Relaxed surfaces of Ti5C4O2Li (P-3m1)

Miller indices refer to the conventional cell with roughly a = 3.0 Å, c = 14.8 Å. A slab's termination, or an adsorbate's site, needn't be the most stable one. Unless it was free, the lattice is the bulk crystal's, which may come from another functional.

A (0001) slab (4 C, 1 Li, 2 O and 5 Ti atoms), relaxed in r2SCAN with the first 4 atoms held:
12
Lattice="3.0308 0 0 -1.5154 2.6247 0 0 0 28.2143" pbc="T T F"
Ti 0 1.75 12.29
C 1.515 0.875 13.495
Ti 0 0 14.754
C 0 1.75 16.012
Li 0 0 7.657
O 0 1.75 8.518
Ti 1.515 0.875 9.843
C 0 0 10.961
Ti 1.515 0.875 17.263
C 0 0 18.519
Ti 0 1.75 19.83
O 1.515 0.875 20.722
